Relaxed structures from a DFT study of NH2 adsorbed on bare CoSi2(111), ending in a Si-Co-Si trilayer

They can include metastable forms and reference structures, such as a clean host or a free molecule. Learned potentials proposed many of the starting structures, and made any amorphous part.

A slab (Co27H2NSi54), relaxed in r2SCAN+rVV10 with the first 27 atoms held:
84
Lattice="11.2586 0 0 -5.6293 9.7502 0 0 0 25" pbc="T T F"
Si 0 0 5
Si 3.753 0 5
Si 7.506 0 5
Si -1.876 3.25 5
Si 1.876 3.25 5
Si 5.629 3.25 5
Si -3.753 6.5 5
Si 0 6.5 5
Si 3.753 6.5 5
Co 0 2.167 5.766
Co 3.753 2.167 5.766
Co 7.506 2.167 5.766
Co -1.876 5.417 5.766
Co 1.876 5.417 5.766
Co 5.629 5.417 5.766
Co -3.753 8.667 5.766
Co 0 8.667 5.766
Co 3.753 8.667 5.766
Si 1.876 1.083 6.532
Si 5.629 1.083 6.532
Si 9.382 1.083 6.532
Si 0 4.333 6.532
Si 3.753 4.333 6.532
Si 7.506 4.333 6.532
Si -1.876 7.583 6.532
Si 1.876 7.583 6.532
Si 5.629 7.583 6.532
Si 0.003 2.192 8.04
Si 3.747 2.175 8.041
Si 7.519 2.176 8.041
Si -1.872 5.41 8.032
Si 1.879 5.409 8.032
Si 5.633 5.412 8.034
Si -3.745 8.648 8.046
Si 3.752 8.647 8.046
Si 0.004 8.652 8.044
Co 1.868 1.085 8.826
Co 5.633 1.079 8.833
Co 9.398 1.084 8.826
Co 3.755 4.337 8.842
Co 7.512 4.337 8.842
Co 0.004 4.354 8.856
Co -1.856 7.561 8.87
Co 1.865 7.561 8.87
Co 5.634 7.568 8.851
Si -1.868 3.254 9.631
Si 1.877 3.254 9.631
Si 5.633 3.265 9.618
Si -1.88 9.749 9.564
Si 1.887 9.749 9.566
Si 5.633 9.741 9.624
Si -3.75 6.494 9.655
Si 0.005 6.487 9.717
Si 3.758 6.495 9.654
Si 1.873 1.081 11.116
Si 5.638 1.146 11.117
Si 9.402 1.08 11.116
Si 3.763 4.329 11.131
Si 7.512 4.329 11.13
Si 5.638 7.564 11.145
Si 0.008 4.353 11.154
Si -1.853 7.566 11.158
Si 1.87 7.564 11.158
Co 3.767 0.004 11.84
Co 7.505 0.004 11.842
Co -1.858 3.231 11.925
Co 1.87 3.231 11.925
Co 5.637 3.268 11.922
Co -5.623 9.746 11.919
Co -3.732 6.502 11.964
Co 3.746 6.502 11.963
Co 0.006 6.466 12.127
Si -3.753 8.684 12.548
Si 3.761 8.683 12.548
Si 0.006 8.773 12.518
Si 0.004 2.14 12.59
Si 3.755 2.169 12.556
Si 7.513 2.168 12.556
Si -1.934 5.342 12.592
Si 1.943 5.344 12.592
Si 5.633 5.426 12.618
N 0.004 7.595 13.846
H -0.83 7.502 14.413
H 0.837 7.503 14.416

A slab (Co27H2NSi54), relaxed in rev-vdW-DF2 with the first 27 atoms held:
84
Lattice="11.3464 0 0 -5.6732 9.8263 0 0 0 25.195" pbc="T T F"
Si 0 0 5.039
Si 3.782 0 5.039
Si 7.564 0 5.039
Si -1.891 3.275 5.039
Si 1.891 3.275 5.039
Si 5.673 3.275 5.039
Si -3.782 6.551 5.039
Si 0 6.551 5.039
Si 3.782 6.551 5.039
Co 0 2.184 5.811
Co 3.782 2.184 5.811
Co 7.565 2.184 5.811
Co -1.891 5.459 5.811
Co 1.891 5.459 5.811
Co 5.673 5.459 5.811
Co -3.782 8.735 5.811
Co 0 8.735 5.811
Co 3.782 8.735 5.811
Si 1.891 1.091 6.583
Si 5.673 1.091 6.583
Si 9.455 1.091 6.583
Si 0 4.367 6.583
Si 3.782 4.367 6.583
Si 7.564 4.367 6.583
Si -1.891 7.642 6.583
Si 1.891 7.642 6.583
Si 5.673 7.642 6.583
Si -0.014 2.186 8.109
Si 3.81 2.167 8.1
Si 7.562 2.182 8.094
Si 5.678 5.441 8.103
Si -1.89 5.458 8.097
Si 1.881 5.469 8.109
Si -3.764 8.739 8.103
Si 0 8.737 8.094
Si 3.775 8.738 8.107
Co 1.905 1.102 8.897
Co 5.697 1.078 8.931
Co 9.434 1.085 8.942
Co 3.78 4.349 8.897
Co -0.007 4.371 8.925
Co 7.571 4.359 8.914
Co -1.881 7.64 8.915
Co 5.677 7.64 8.901
Co 1.886 7.664 8.942
Si 0.01 0.004 9.65
Si 3.783 6.54 9.649
Si 3.792 0 9.72
Si -1.891 3.275 9.741
Si 1.888 3.277 9.718
Si 5.678 3.267 9.72
Si -3.762 6.539 9.703
Si 0 6.55 9.741
Si 7.56 0.002 9.807
Si 1.898 1.097 11.207
Si 5.698 1.077 11.248
Si -0.007 4.371 11.239
Si 3.781 4.357 11.207
Si 7.57 4.364 11.223
Si -1.886 7.638 11.223
Si 5.744 7.601 11.199
Si 9.437 1.079 11.251
Si 1.893 7.664 11.251
Co 3.797 6.555 11.941
Co 5.677 9.81 11.943
Co 3.775 0.019 12.03
Co 1.894 3.273 12.033
Co 5.653 3.272 12.03
Co -3.755 6.535 12.026
Co 9.458 3.256 12.067
Co 0.018 6.558 12.067
Co 7.535 0.017 12.229
Si 3.886 8.674 12.646
Si 0.021 2.173 12.684
Si 3.761 2.195 12.728
Si 7.532 2.277 12.724
Si 1.911 5.446 12.684
Si 5.675 5.457 12.689
Si -3.78 8.733 12.689
Si -0.097 8.715 12.724
Si -1.877 5.45 12.751
N 2.835 9.281 13.961
H 8.844 0.231 14.536
H 2.33 8.601 14.536

A slab (Co27H2NSi54), relaxed in vdW-DF2 with the first 27 atoms held:
84
Lattice="11.6053 0 0 -5.8027 10.0505 0 0 0 25.77" pbc="T T F"
Si 0 0 5.154
Si 3.869 0 5.154
Si 7.737 0 5.154
Si -1.934 3.35 5.154
Si 1.934 3.35 5.154
Si 5.802 3.35 5.154
Si -3.869 6.7 5.154
Si 0 6.7 5.154
Si 3.869 6.7 5.154
Co 0 2.234 5.944
Co 3.869 2.234 5.944
Co 7.737 2.234 5.944
Co -1.934 5.584 5.944
Co 1.934 5.584 5.944
Co 5.802 5.584 5.944
Co -3.869 8.934 5.944
Co 0 8.934 5.944
Co 3.869 8.934 5.944
Si 1.934 1.116 6.733
Si 5.802 1.116 6.733
Si 9.671 1.116 6.733
Si 0 4.466 6.733
Si 3.869 4.466 6.733
Si 7.737 4.466 6.733
Si -1.934 7.817 6.733
Si 1.934 7.817 6.733
Si 5.802 7.817 6.733
Si -0.016 2.233 8.29
Si 3.9 2.215 8.278
Si 7.734 2.231 8.271
Si -1.933 5.583 8.277
Si 1.926 5.597 8.29
Si 5.805 5.56 8.284
Si -3.848 8.943 8.284
Si 0.001 8.937 8.271
Si 3.869 8.933 8.288
Co 1.95 1.132 9.104
Co 5.83 1.101 9.14
Co 3.862 4.445 9.104
Co -0.006 4.47 9.135
Co 7.742 4.457 9.123
Co -1.923 7.817 9.123
Co 5.812 7.811 9.106
Co 9.647 1.106 9.153
Co 1.931 7.842 9.153
Si 0.013 0.003 9.877
Si -3.843 6.685 9.933
Si 3.872 6.686 9.876
Si 3.876 0.002 9.957
Si -1.933 3.349 9.978
Si 5.804 3.342 9.957
Si 1.931 3.351 9.966
Si 0.001 6.7 9.978
Si 7.731 0.003 10.06
Si 1.939 1.121 11.475
Si 5.834 1.098 11.513
Si 9.65 1.096 11.52
Si -0.006 4.47 11.509
Si 3.867 4.46 11.475
Si 7.745 4.456 11.491
Si -1.921 7.815 11.491
Si 1.941 7.845 11.519
Si 5.899 7.761 11.459
Co 3.889 6.713 12.217
Co 5.802 10.026 12.218
Co 3.862 0.022 12.313
Co 1.938 3.347 12.328
Co 5.78 3.343 12.313
Co 9.677 3.321 12.349
Co -3.823 6.674 12.3
Co 0.028 6.709 12.349
Co 7.694 0.024 12.518
Si 0.026 2.221 13.005
Si 1.958 5.566 13.005
Si 5.807 5.585 13.003
Si -3.868 8.928 13.003
Si 3.988 8.864 12.962
Si 3.841 2.249 13.053
Si 7.702 2.345 13.053
Si -1.907 5.568 13.071
Si -0.115 8.908 13.053
N 2.939 9.47 14.298
H 9.073 0.19 14.874
H 2.438 8.797 14.874

A slab (Co27H2NSi54), relaxed in RPBE with the first 27 atoms held:
84
Lattice="11.4353 0 0 -5.7177 9.9033 0 0 0 25.3925" pbc="T T F"
Si 0 0 5.079
Si 3.812 0 5.079
Si 7.624 0 5.079
Si -1.905 3.301 5.079
Si 1.905 3.301 5.079
Si 5.717 3.301 5.079
Si -3.812 6.602 5.079
Si 0 6.602 5.079
Si 3.812 6.602 5.079
Co 0 2.201 5.856
Co 3.812 2.201 5.856
Co 7.624 2.201 5.856
Co -1.906 5.502 5.856
Co 1.905 5.502 5.856
Co 5.717 5.502 5.856
Co -3.812 8.803 5.856
Co 0 8.803 5.856
Co 3.812 8.803 5.856
Si 1.905 1.1 6.635
Si 5.717 1.1 6.635
Si 9.529 1.1 6.635
Si 0 4.401 6.635
Si 3.812 4.401 6.635
Si 7.624 4.401 6.635
Si -1.906 7.702 6.635
Si 1.905 7.702 6.635
Si 5.717 7.702 6.635
Si -0.015 2.203 8.173
Si 3.842 2.183 8.165
Si 7.621 2.2 8.156
Si -1.906 5.501 8.159
Si 1.896 5.513 8.173
Si 5.724 5.484 8.167
Si -3.794 8.806 8.167
Si -0.001 8.805 8.156
Si 3.804 8.807 8.169
Co 1.921 1.11 8.965
Co 5.746 1.084 9.002
Co 9.506 1.093 9.013
Co -0.008 4.405 8.992
Co 3.811 4.383 8.965
Co 7.631 4.394 8.983
Co -1.896 7.699 8.983
Co 1.9 7.726 9.012
Co 5.721 7.7 8.972
Si 0.011 0.005 9.714
Si 3.813 6.59 9.713
Si -1.906 3.301 9.81
Si 1.903 3.302 9.782
Si 5.724 3.292 9.788
Si -3.792 6.59 9.774
Si -0.001 6.601 9.81
Si -1.895 9.902 9.788
Si 7.62 0.002 9.886
Si 1.917 1.106 11.292
Si 5.745 1.084 11.337
Si 9.509 1.091 11.338
Si -0.007 4.405 11.322
Si 3.812 4.388 11.292
Si 7.631 4.4 11.309
Si -1.901 7.697 11.309
Si 1.904 7.724 11.337
Si 5.788 7.662 11.29
Co 3.825 6.606 12.022
Co 5.72 9.889 12.024
Co 3.807 0.017 12.117
Co 1.91 3.299 12.114
Co 5.7 3.296 12.117
Co -3.786 6.587 12.116
Co 9.532 3.283 12.155
Co 0.017 6.608 12.155
Co 7.597 0.014 12.337
Si 0.022 2.191 12.746
Si 1.925 5.487 12.745
Si 3.909 8.746 12.714
Si 3.792 2.212 12.794
Si 7.595 2.292 12.795
Si -1.892 5.493 12.821
Si 5.718 5.498 12.755
Si -3.809 8.803 12.756
Si -0.094 8.782 12.795
N 2.893 9.333 14.079
H 8.956 0.199 14.652
H 2.399 8.649 14.652
